Relaxed structures: amorphous Co70B20W10

A learned potential made each cell by melting and quenching, and DFT then relaxed it at 0 K.

A cell of the glass, with its volume free (20 B, 70 Co and 10 W atoms), relaxed in r2SCAN:
100
Lattice="10.0783 0 0 0 10.0783 0 0 0 10.0783" pbc="T T T"
Co 3.991 5.774 0.129
Co 0.395 6.74 0.104
Co 2.228 8.2 0.106
Co 3.97 9.813 0.119
Co 1.541 0.558 0.678
B 7.193 1.132 0.782
Co 1.893 4.657 0.766
Co 3.493 2.255 0.879
W 6.663 8.975 0.866
Co 6.942 4.657 0.978
W 9.499 4.567 1.15
Co 8.369 6.994 1.153
Co 9.104 0.491 1.335
B 4.795 4.266 1.436
Co 4.507 7.8 1.408
Co 5.915 2.501 1.482
Co 1.047 2.666 1.911
Co 2.376 6.581 1.916
Co 8.256 2.611 1.992
Co 0.346 8.566 2.025
Co 4.791 0.166 2.22
B 0.275 6.505 2.157
B 4.298 5.789 2.292
Co 6.33 6.596 2.338
B 8.273 8.708 2.324
Co 2.689 9.144 2.308
B 0.77 0.644 2.562
Co 3.105 3.922 2.62
Co 7.066 0.728 2.801
B 4.575 2.394 2.921
Co 2.784 1.352 3.044
B 9.625 3.487 3.226
Co 8.034 4.867 3.175
Co 0.915 4.97 3.312
Co 5.509 4.379 3.437
B 6.331 2.451 3.555
Co 4.324 7.551 3.722
Co 6.512 8.743 3.698
Co 1.637 7.565 3.832
W 8.926 7.098 3.87
W 9.043 9.935 3.978
Co 0.967 2.408 4.265
Co 8.278 2.411 4.28
Co 3.242 5.587 4.284
Co 1.249 9.945 4.294
Co 5.12 0.928 4.415
Co 3.417 9.443 4.597
Co 6.37 6.586 4.674
W 3.716 3.063 4.964
B 2.427 1.201 5.187
B 1.762 4.21 5.202
Co 9.743 4.116 5.316
Co 7.229 0.514 5.406
Co 7.512 4.791 5.459
Co 1.026 6.133 5.485
Co 6.228 2.775 5.597
Co 0.22 8.293 5.624
B 4.484 6.693 5.657
Co 7.788 8.234 5.811
Co 9.76 1.572 6.079
Co 5.218 4.906 6.053
Co 2.744 7.66 6.058
W 5.313 8.818 6.09
B 8.196 3.019 6.172
Co 3.809 0.79 6.555
Co 3.037 5.091 6.642
Co 9.017 6.258 6.558
B 5.738 1.138 6.725
Co 1.863 2.626 6.699
Co 1.498 10.075 6.72
Co 9.105 9.662 7.108
Co 6.657 6.57 7.183
Co 0.887 4.736 7.298
Co 4.448 2.913 7.399
B 6.981 9.775 7.354
Co 7.582 1.692 7.474
Co 4.445 6.787 7.727
Co 9.338 3.322 7.844
Co 0.817 8.008 7.842
W 6.803 4.061 7.916
Co 3.272 8.93 8.002
B 4.503 4.848 8.172
B 10.072 6.24 8.272
Co 10.058 1.11 8.532
Co 2.256 6.308 8.592
W 8.221 7.772 8.631
Co 5.751 8.722 8.597
W 2.793 1.394 8.681
Co 2.719 3.92 8.804
B 1.475 9.648 8.843
W 5.585 1.296 9.129
Co 8.496 5.353 9.12
Co 7.877 0.149 9.198
B 0.528 4.852 9.246
B 4.131 7.741 9.475
Co 5.134 3.685 9.63
Co 8.024 2.718 9.725
Co 0.799 2.832 9.695
Co 6.2 6.496 9.674
Co 9.9 9.073 9.83

A cell of the glass, with its volume free (20 B, 70 Co and 10 W atoms), relaxed in r2SCAN:
100
Lattice="10.0898 0 0 0 10.0898 0 0 0 10.0898" pbc="T T T"
Co 5.063 0.316 0.018
Co 6.075 2.764 0.046
B 8.527 0.111 0.05
Co 9.873 8.339 0.112
Co 7.087 8.875 0.376
Co 3.617 2.177 0.595
Co 4.536 4.533 0.881
B 2.016 7.899 1
W 2.143 0 1.116
W 1.863 4.291 1.098
Co 4.332 8.41 1.144
Co 7.847 4.237 1.153
Co 9.963 0.753 1.332
Co 7.417 1.334 1.363
B 5.011 6.457 1.53
Co 8.4 6.951 1.573
B 5.298 1.548 1.68
Co 3.054 6.36 1.666
Co 0.705 6.435 1.836
B 6.404 7.648 1.844
Co 9.625 2.966 2.067
B 9.398 5.061 2.153
Co 8.345 9.363 2.231
Co 6.158 3.433 2.322
Co 1.702 2.244 2.394
Co 5.954 9.685 2.397
Co 0.393 8.59 2.468
Co 4.028 2.924 2.726
Co 6.559 5.722 2.659
Co 3.724 0.559 2.84
Co 2.614 8.228 3.212
Co 4.92 7.671 3.306
B 2.041 6.076 3.376
Co 8.714 1.256 3.535
Co 6.11 1.531 3.637
Co 0.665 4.613 3.645
W 4.168 5.286 3.569
Co 1.198 0.332 3.674
W 8.139 3.967 3.803
Co 8.919 6.403 3.798
Co 7.234 8.033 3.799
Co 2.622 3.273 4.38
Co 9.328 9.012 4.443
B 4.292 1.901 4.51
Co 0.335 2.388 4.637
Co 5.649 3.555 4.698
Co 4.705 9.643 4.73
Co 0.793 7.131 4.784
Co 6.297 6.308 4.925
Co 7.199 10.076 4.895
Co 2.373 5.554 5.352
Co 2.266 9.002 5.358
Co 2.808 1.196 5.618
Co 7.722 2.476 5.637
B 1.253 3.954 5.721
Co 9.586 5.04 5.713
Co 4.138 7.419 5.655
B 0.884 0.442 5.778
Co 8.285 7.119 6.027
Co 9.092 0.725 6.084
Co 5.529 1.434 6.09
Co 4.718 5.111 6.061
Co 7.169 4.723 6.382
Co 6.236 8.664 6.455
Co 0.068 8.719 6.582
Co 3.281 3.362 6.653
B 8.177 9.198 6.714
B 5.439 3.354 6.764
Co 2.063 7.523 7.147
W 0.738 2.346 7.214
W 4.176 9.832 7.348
Co 1.244 4.917 7.535
Co 5.962 6.567 7.463
B 8.662 1.926 7.552
Co 1.766 0.022 7.657
Co 3.358 5.726 7.654
B 4.06 7.619 7.741
Co 9.023 4.124 7.785
Co 9.908 6.69 7.787
B 2.765 1.793 7.898
Co 6.955 2.811 7.89
B 7.919 5.866 8.073
Co 4.681 2.077 8.345
W 6.978 0.399 8.356
Co 7.925 7.972 8.369
Co 9.599 0.141 8.48
Co 5.318 4.47 8.533
B 0.856 8.472 8.489
Co 5.474 8.352 8.935
Co 2.904 3.805 9.028
B 3.166 0.661 9.229
B 0.735 3.725 9.153
B 7.465 4.313 9.171
Co 2.907 8.629 9.28
Co 1.668 6.517 9.548
Co 4.164 6.45 9.606
Co 1.417 1.817 9.657
W 8.959 2.459 9.693
W 9.513 5.438 9.891
W 6.655 6.253 10.019

A cell of the glass, with its volume free (20 B, 70 Co and 10 W atoms), relaxed in r2SCAN:
100
Lattice="10.0828 0 0 0 10.0828 0 0 0 10.0828" pbc="T T T"
Co 5.718 2.513 0.025
Co 7.638 5.118 0.101
Co 3.961 6.155 0.325
W 3.128 1.994 0.372
B 5.581 4.923 0.423
Co 4.943 0.321 0.545
Co 1.706 7.153 0.483
Co 0.511 2.534 0.585
Co 1.918 4.592 0.605
W 8.2 2.702 0.691
Co 9.342 6.675 0.893
Co 6.298 7.043 0.872
B 6.162 9.033 1.156
Co 9.176 0.701 1.26
Co 1.396 0.562 1.646
Co 8.071 8.674 1.582
B 2.066 8.759 1.603
B 3.315 0.051 1.729
Co 4.084 8.194 1.675
B 4.954 1.922 1.931
B 1.846 3.011 1.891
Co 4.013 3.836 1.851
Co 9.615 4.376 1.876
B 0.918 5.89 1.851
Co 6.832 0.887 2.005
Co 6.444 3.783 1.99
B 3.176 5.79 2.187
Co 0.243 8.39 2.351
Co 5.257 5.887 2.51
Co 7.65 6.117 2.573
Co 1.933 7.093 3.084
Co 6.251 8.305 3.125
Co 4.796 0.078 3.187
Co 0.408 2.262 3.153
Co 1.794 4.494 3.185
Co 8.087 2.623 3.322
Co 9.337 0.113 3.403
W 2.997 1.876 3.365
B 8.478 4.581 3.522
Co 2.488 9.394 3.501
Co 9.96 6.118 3.664
Co 5.495 2.388 3.865
Co 8.47 7.862 3.933
W 4.027 7.298 4.053
Co 6.574 4.51 4.189
W 3.985 4.621 4.34
W 7.036 0.468 4.531
B 0.449 8.546 4.489
Co 10.01 4.005 4.724
Co 6.238 6.698 4.928
Co 1.074 0.482 5.038
Co 9.241 1.749 5.181
Co 1.967 5.891 5.3
B 7.059 8.443 5.312
B 3.892 2.542 5.391
Co 8.36 5.472 5.449
Co 5.033 9 5.361
Co 1.798 2.846 5.522
Co 2.288 8.312 5.609
Co 8.897 9.373 5.607
Co 3.324 0.525 5.654
B 5.376 3.455 5.687
Co 7.336 3.036 5.936
Co 10.066 7.183 6.082
Co 5.484 1.289 6.156
Co 4.16 6.772 6.507
B 0.648 9.134 6.459
Co 6.066 5.15 6.62
B 9.898 0.713 6.835
W 3.446 4.349 6.932
Co 0.565 4.973 6.94
Co 7.794 7.24 6.897
B 3.173 2.05 6.995
Co 7.868 0.941 7.13
Co 9.477 3.007 7.103
W 6.368 9.12 7.406
Co 3.718 8.838 7.495
Co 1.673 0.358 7.687
Co 5.321 2.994 7.689
Co 8.142 4.995 7.753
Co 9.198 9.041 7.867
Co 1.545 7.943 7.987
Co 4.137 0.887 8.331
B 6.164 1.225 8.251
W 1.637 2.92 8.412
Co 7.578 2.826 8.523
Co 2.091 5.683 8.588
Co 5.892 6.316 8.642
Co 9.717 6.679 8.566
Co 9.574 1.276 8.825
B 6.175 4.305 8.866
B 3.238 7.497 9.081
Co 4.02 4.12 9.332
Co 7.729 7.765 9.331
Co 9.831 4.433 9.407
Co 5.042 8.419 9.425
Co 7.385 0.193 9.617
B 1.294 0.92 9.653
Co 2.721 9.428 9.843
W 0.11 9.017 10.013

A cell of the glass, with its volume free (20 B, 70 Co and 10 W atoms), relaxed in r2SCAN:
100
Lattice="10.0595 0 0 0 10.0595 0 0 0 10.0595" pbc="T T T"
B 2.688 6.327 0.098
W 3.348 9.951 0.078
B 9.348 1.736 0.228
Co 1.719 8.098 0.203
Co 1.317 1.969 0.27
Co 9.499 3.831 0.534
Co 0.562 6.14 0.565
Co 4.297 7.392 0.646
Co 5.703 0.939 0.673
Co 9.13 8.197 0.719
Co 4.246 4.943 0.85
Co 7.564 2.309 1.025
B 7.221 9.327 1.059
Co 6.789 7.339 1.206
W 6.769 4.668 1.321
Co 8.904 0.297 1.596
Co 4.932 2.846 1.58
B 5.206 9.264 1.556
Co 1.122 9.897 1.666
Co 2.599 3.592 2.045
Co 8.719 6.071 1.968
Co 2.889 1.251 2.089
B 5.223 6.263 2.12
Co 2.601 6.09 2.197
Co 3.134 8.631 2.294
W 0.309 2.284 2.501
Co 0.599 4.757 2.472
Co 6.801 0.25 2.837
W 0.65 7.633 2.762
B 8.286 1.624 2.951
Co 8.421 3.834 3.021
Co 5.505 8.163 3.173
B 3.89 2.715 3.31
W 8.249 8.225 3.283
W 6.326 2.652 3.441
Co 4.706 4.683 3.358
B 4.031 6.823 3.384
Co 6.823 6.071 3.462
W 4.481 0.462 3.743
Co 9.807 0.193 3.804
Co 1.902 9.768 3.936
B 1.178 5.731 4.075
Co 2.14 2.175 4.203
B 3.735 8.474 4.234
W 9.07 5.922 4.517
B 6.604 9.169 4.555
Co 0.291 3.748 4.686
Co 2.712 4.48 4.662
Co 2.452 7.094 4.661
Co 8.575 2.182 4.882
Co 6.673 4.388 5.053
Co 5.127 6.475 5.11
Co 4.51 2.751 5.165
Co 6.362 0.99 5.269
Co 0.183 8.176 5.387
Co 8.305 9.836 5.439
B 4.645 4.6 5.64
Co 5.061 8.775 5.717
Co 7.418 7.545 5.793
B 2.44 1.178 5.852
Co 2.663 9.208 5.985
Co 0.462 0.809 6.086
Co 1.014 5.524 6.153
Co 4.299 0.852 6.457
B 9.738 2.866 6.47
Co 1.649 2.998 6.521
Co 8.432 4.405 6.522
Co 3.394 5.877 6.614
B 1.853 7.38 6.569
Co 6.124 2.637 7.009
Co 8.154 1.635 7.146
Co 5.861 4.937 7.261
Co 9.368 6.779 7.285
W 6.466 9.837 7.448
Co 3.856 3.403 7.514
Co 5.711 7.273 7.458
Co 9.024 9.322 7.516
B 2.178 4.607 7.795
B 7.592 5.884 7.801
Co 1.172 8.823 7.808
Co 2.371 0.993 7.988
W 3.601 8.255 8.132
Co 0.012 1.976 8.334
Co 0.114 4.443 8.252
Co 1.618 6.471 8.374
B 1.896 2.958 8.534
Co 4.805 1.17 8.599
Co 7.743 3.817 8.812
Co 3.962 5.575 8.752
Co 7.688 7.889 8.752
B 6.775 1.801 8.893
B 10.03 7.65 9.062
Co 5.537 3.438 9.326
Co 6.123 6.043 9.415
Co 7.949 0.299 9.456
Co 8.557 5.95 9.628
Co 5.742 8.902 9.597
Co 0.313 10.01 9.567
Co 3.45 2.551 9.919
Co 1.939 4.435 9.923
